Relaxed crystal structures

Nd2BiO2 (I4/mmm), relaxed in r2SCAN:
{"group": "I4/mmm", "cell": {"a": 4.01, "c": 13.971}, "sites": [["Nd", "4e", 0, 0, 0.3347], ["Bi", "2a", 0, 0, 0], ["O", "4d", 0, 0.5, 0.25]]}

Ba5Bi3O11 (Amm2), relaxed in r2SCAN:
{"group": "Amm2", "cell": {"a": 9.127, "b": 8.747, "c": 8.791}, "sites": [["Ba", "2a", 0, 0, 0], ["Ba", "8f", 0.2741, 0.2474, 0.2298], ["Bi", "2a", 0, 0, 0.5106], ["Bi", "2b", 0.5, 0, -0.0188], ["Bi", "2b", 0.5, 0, 0.4888], ["O", "2a", 0, 0, 0.2743], ["O", "2b", 0.5, 0, 0.2231], ["O", "2b", 0.5, 0, 0.7415], ["O", "4c", 0.25, 0, 0.5144], ["O", "4c", 0.2698, 0, -0.0279], ["O", "4d", 0, 0.2136, 0.6344], ["O", "4e", 0.5, 0.2415, -0.0107]]}

Bi2CoO6 (P321), relaxed in r2SCAN:
{"group": "P321", "cell": {"a": 8.802, "c": 4.973}, "sites": [["Bi", "3e", 0.3764, 0, 0], ["Bi", "3f", 0.7099, 0, 0.5], ["Co", "1a", 0, 0, 0], ["Co", "2d", "1/3", "2/3", 0.497], ["O", "6g", 0.0838, 0.1997, 0.2159], ["O", "6g", 0.1365, 0.5996, 0.2815], ["O", "6g", 0.2307, 0.4645, 0.7152]]}

Bi2O2(BO3) (Cmc21), relaxed in r2SCAN:
{"group": "Cmc2_1", "cell": {"a": 13.734, "b": 5.427, "c": 5.495}, "sites": [["Bi", "8b", 0.1579, 0.2297, 0], ["B", "4a", 0, 0.3055, 0.4333], ["O", "4a", 0, 0.4403, 0.9551], ["O", "8b", 0.0878, 0.1859, 0.4175], ["O", "8b", 0.2417, 0.4982, 0.2294]]}
